Relaxed structures from a DFT study of CH3NC(C)O adsorbed on Ru(10-11)

They can include metastable forms and reference structures, such as a clean host or a free molecule. Learned potentials proposed many of the starting structures, and made any amorphous part.

A slab (C3H3NORu56), relaxed in rev-vdW-DF2 with the first 28 atoms held:
64
Lattice="9.7555 0 0 -4.8777 9.4871 0 0 0 25" pbc="T T F"
Ru 3.493 0 6
Ru 8.371 1.355 6
Ru 3.493 2.711 6
Ru -1.385 4.066 6
Ru 3.493 5.421 6
Ru -1.385 6.777 6
Ru 3.493 8.132 6
Ru 0.866 0 6.343
Ru 5.743 1.355 6.343
Ru 0.866 2.711 6.343
Ru 5.744 4.066 6.343
Ru 0.866 5.421 6.343
Ru 5.744 6.777 6.343
Ru 0.866 8.132 6.343
Ru 7.241 0 8.058
Ru 2.363 1.355 8.058
Ru 7.241 2.711 8.058
Ru 2.363 4.066 8.058
Ru -2.515 5.421 8.058
Ru 2.363 6.777 8.058
Ru -2.515 8.132 8.058
Ru 4.614 0 8.401
Ru -0.264 1.355 8.401
Ru 4.614 2.711 8.401
Ru -0.264 4.066 8.401
Ru 4.614 5.421 8.401
Ru -0.264 6.777 8.401
Ru 4.614 8.132 8.401
Ru 6.102 1.354 10.148
Ru 1.229 2.729 10.136
Ru 6.116 6.776 10.121
Ru 1.211 8.144 10.144
Ru 1.242 0.001 10.153
Ru 6.085 4.069 10.15
Ru 1.214 5.433 10.151
Ru 8.358 0.018 10.455
Ru 3.466 1.359 10.49
Ru 8.361 2.705 10.496
Ru 3.467 4.07 10.494
Ru -1.409 5.419 10.494
Ru 3.463 6.782 10.473
Ru -1.407 8.128 10.481
Ru 5.024 2.699 12.143
Ru 0.114 4.097 12.14
Ru 5.005 5.421 12.135
Ru 4.986 8.106 12.148
Ru 0.1 9.484 12.145
Ru 0.162 1.391 12.185
Ru 0.124 6.803 12.15
Ru 2.381 2.794 12.427
Ru 7.208 4.069 12.422
Ru 2.332 5.446 12.419
Ru -2.56 6.775 12.423
Ru 2.33 0.006 12.523
Ru 7.233 1.359 12.478
Ru 2.351 8.12 12.488
C 3.815 9.43 13.266
N 0.985 0.808 14.041
C 9.514 0.147 14.499
H 2.388 2.303 14.649
C 1.607 1.64 15.086
H 0.851 2.258 15.592
O 4.372 9.457 15.667
H 2.111 1.004 15.83

A slab (C3H3NORu56), relaxed in rev-vdW-DF2 with the first 28 atoms held:
64
Lattice="9.7555 0 0 -4.8777 9.4871 0 0 0 25" pbc="T T F"
Ru 3.493 0 6
Ru 8.371 1.355 6
Ru 3.493 2.711 6
Ru -1.385 4.066 6
Ru 3.493 5.421 6
Ru -1.385 6.777 6
Ru 3.493 8.132 6
Ru 0.866 0 6.343
Ru 5.743 1.355 6.343
Ru 0.866 2.711 6.343
Ru 5.744 4.066 6.343
Ru 0.866 5.421 6.343
Ru 5.744 6.777 6.343
Ru 0.866 8.132 6.343
Ru 7.241 0 8.058
Ru 2.363 1.355 8.058
Ru 7.241 2.711 8.058
Ru 2.363 4.066 8.058
Ru -2.515 5.421 8.058
Ru 2.363 6.777 8.058
Ru -2.515 8.132 8.058
Ru 4.614 0 8.401
Ru -0.264 1.355 8.401
Ru 4.614 2.711 8.401
Ru -0.264 4.066 8.401
Ru 4.614 5.421 8.401
Ru -0.264 6.777 8.401
Ru 4.614 8.132 8.401
Ru 6.106 1.374 10.137
Ru 1.238 5.421 10.12
Ru 6.088 6.788 10.143
Ru -3.653 9.486 10.148
Ru 1.207 2.714 10.15
Ru 6.092 4.078 10.151
Ru 1.241 8.133 10.153
Ru 8.343 0.004 10.49
Ru 3.483 1.349 10.496
Ru 8.345 2.715 10.494
Ru 3.469 4.063 10.494
Ru -1.415 5.426 10.473
Ru 3.47 6.774 10.482
Ru -1.398 8.15 10.455
Ru 0.147 1.344 12.143
Ru 4.991 2.742 12.14
Ru 0.127 4.065 12.135
Ru 0.108 6.75 12.148
Ru 4.979 8.129 12.144
Ru 5.039 0.035 12.185
Ru 5.002 5.448 12.15
Ru 7.259 1.438 12.429
Ru 2.33 2.714 12.422
Ru 7.209 4.091 12.419
Ru 2.318 5.42 12.423
Ru 2.355 0.004 12.477
Ru -2.526 6.765 12.488
Ru 2.329 8.139 12.523
C -1.063 8.074 13.265
N 0.983 8.941 14.041
C -0.242 8.278 14.499
H 7.266 0.948 14.644
C 6.482 0.29 15.083
H 5.727 0.916 15.582
O -0.507 8.096 15.666
H 2.106 9.146 15.832

A slab (C3H3NORu56), relaxed in rev-vdW-DF2 with the first 28 atoms held:
64
Lattice="9.7555 0 0 -4.8777 9.4871 0 0 0 25" pbc="T T F"
Ru 3.493 0 6
Ru 8.371 1.355 6
Ru 3.493 2.711 6
Ru -1.385 4.066 6
Ru 3.493 5.421 6
Ru -1.385 6.777 6
Ru 3.493 8.132 6
Ru 0.866 0 6.343
Ru 5.743 1.355 6.343
Ru 0.866 2.711 6.343
Ru 5.744 4.066 6.343
Ru 0.866 5.421 6.343
Ru 5.744 6.777 6.343
Ru 0.866 8.132 6.343
Ru 7.241 0 8.058
Ru 2.363 1.355 8.058
Ru 7.241 2.711 8.058
Ru 2.363 4.066 8.058
Ru -2.515 5.421 8.058
Ru 2.363 6.777 8.058
Ru -2.515 8.132 8.058
Ru 4.614 0 8.401
Ru -0.264 1.355 8.401
Ru 4.614 2.711 8.401
Ru -0.264 4.066 8.401
Ru 4.614 5.421 8.401
Ru -0.264 6.777 8.401
Ru 4.614 8.132 8.401
Ru 1.23 0.013 10.144
Ru 1.225 2.712 10.141
Ru 6.103 4.071 10.134
Ru 1.236 8.133 10.124
Ru 6.115 1.359 10.162
Ru 1.213 5.421 10.155
Ru 6.093 6.786 10.153
Ru 3.472 1.363 10.465
Ru -1.388 2.722 10.479
Ru 3.463 4.051 10.509
Ru -1.412 5.439 10.479
Ru 3.472 6.766 10.489
Ru -1.401 8.143 10.493
Ru 3.481 9.482 10.476
Ru 0.141 1.361 12.126
Ru 0.106 4.081 12.144
Ru 5.008 5.428 12.144
Ru 0.122 6.783 12.139
Ru 5.003 8.139 12.144
Ru 5.031 0.022 12.206
Ru 5.023 2.677 12.192
Ru 7.283 1.363 12.434
Ru 7.205 4.069 12.422
Ru 2.327 5.457 12.424
Ru -2.544 6.775 12.425
Ru 2.331 8.143 12.42
Ru -2.503 9.45 12.467
Ru 2.377 2.773 12.563
C 3.787 1.276 13.303
N 2.499 2.667 14.549
C 3.49 1.706 14.729
H 1.009 3.87 15.381
C 1.947 3.385 15.679
O 3.99 1.334 15.775
H 2.654 4.159 16.028
H 1.767 2.691 16.515

A slab (C3H3NORu56), relaxed in rev-vdW-DF2 with the first 28 atoms held:
64
Lattice="9.7555 0 0 -4.8777 9.4871 0 0 0 25" pbc="T T F"
Ru 3.493 0 6
Ru 8.371 1.355 6
Ru 3.493 2.711 6
Ru -1.385 4.066 6
Ru 3.493 5.421 6
Ru -1.385 6.777 6
Ru 3.493 8.132 6
Ru 0.866 0 6.343
Ru 5.743 1.355 6.343
Ru 0.866 2.711 6.343
Ru 5.744 4.066 6.343
Ru 0.866 5.421 6.343
Ru 5.744 6.777 6.343
Ru 0.866 8.132 6.343
Ru 7.241 0 8.058
Ru 2.363 1.355 8.058
Ru 7.241 2.711 8.058
Ru 2.363 4.066 8.058
Ru -2.515 5.421 8.058
Ru 2.363 6.777 8.058
Ru -2.515 8.132 8.058
Ru 4.614 0 8.401
Ru -0.264 1.355 8.401
Ru 4.614 2.711 8.401
Ru -0.264 4.066 8.401
Ru 4.614 5.421 8.401
Ru -0.264 6.777 8.401
Ru 4.614 8.132 8.401
Ru 1.237 0.001 10.126
Ru 1.231 5.435 10.127
Ru 6.107 1.355 10.157
Ru 1.225 2.716 10.151
Ru 6.107 4.078 10.159
Ru 6.093 6.778 10.156
Ru 1.217 8.143 10.157
Ru 8.356 0.009 10.493
Ru 3.484 1.359 10.477
Ru 8.344 2.714 10.463
Ru 3.483 4.075 10.475
Ru -1.402 5.42 10.494
Ru 3.466 6.799 10.486
Ru -1.412 8.121 10.485
Ru 4.959 2.716 12.131
Ru 4.972 5.443 12.148
Ru 0.125 6.784 12.14
Ru 5.007 8.141 12.142
Ru 0.1 9.475 12.144
Ru 0.155 1.375 12.187
Ru 0.158 4.056 12.187
Ru 2.38 2.717 12.427
Ru 2.33 5.439 12.425
Ru -2.552 6.772 12.425
Ru 2.33 8.143 12.428
Ru -2.546 9.486 12.425
Ru 7.206 1.364 12.51
Ru 7.209 4.068 12.507
C -1.009 2.715 13.265
N 6.69 2.717 14.157
C 8.069 2.717 14.589
H 4.669 2.699 14.783
C 5.677 2.717 15.221
O -1.296 2.719 15.735
H 5.79 3.622 15.838
H 5.814 1.832 15.86

A slab (C3H3NORu56), relaxed in rev-vdW-DF2 with the first 28 atoms held:
64
Lattice="9.7555 0 0 -4.8777 9.4871 0 0 0 25" pbc="T T F"
Ru 3.493 0 6
Ru 8.371 1.355 6
Ru 3.493 2.711 6
Ru -1.385 4.066 6
Ru 3.493 5.421 6
Ru -1.385 6.777 6
Ru 3.493 8.132 6
Ru 0.866 0 6.343
Ru 5.743 1.355 6.343
Ru 0.866 2.711 6.343
Ru 5.744 4.066 6.343
Ru 0.866 5.421 6.343
Ru 5.744 6.777 6.343
Ru 0.866 8.132 6.343
Ru 7.241 0 8.058
Ru 2.363 1.355 8.058
Ru 7.241 2.711 8.058
Ru 2.363 4.066 8.058
Ru -2.515 5.421 8.058
Ru 2.363 6.777 8.058
Ru -2.515 8.132 8.058
Ru 4.614 0 8.401
Ru -0.264 1.355 8.401
Ru 4.614 2.711 8.401
Ru -0.264 4.066 8.401
Ru 4.614 5.421 8.401
Ru -0.264 6.777 8.401
Ru 4.614 8.132 8.401
Ru 6.124 1.375 10.123
Ru 1.216 2.709 10.147
Ru 6.097 4.081 10.149
Ru 1.248 5.416 10.122
Ru 1.228 0.001 10.171
Ru 6.106 6.787 10.17
Ru 1.236 8.137 10.151
Ru 8.345 0 10.488
Ru 3.47 1.361 10.474
Ru -1.398 2.723 10.492
Ru 3.482 4.063 10.49
Ru -1.405 5.427 10.478
Ru 3.469 6.784 10.484
Ru -1.421 8.137 10.485
Ru 5.011 0.088 12.144
Ru 0.148 1.344 12.145
Ru 5.018 2.724 12.134
Ru 0.141 4.068 12.132
Ru 5.029 5.445 12.141
Ru 0.136 6.702 12.148
Ru 4.955 8.135 12.134
Ru 7.249 1.419 12.424
Ru 2.346 2.698 12.423
Ru 7.224 4.088 12.428
Ru 2.373 5.37 12.422
Ru 2.379 0.022 12.531
Ru -2.499 6.769 12.53
Ru 2.32 8.138 12.521
C 0.362 8.141 13.474
N -2.009 8.139 14.095
C -0.617 8.143 14.579
H -3.978 8.151 14.859
C -2.95 8.143 15.244
O -0.362 8.148 15.767
H -2.794 7.249 15.866
H -2.781 9.031 15.871
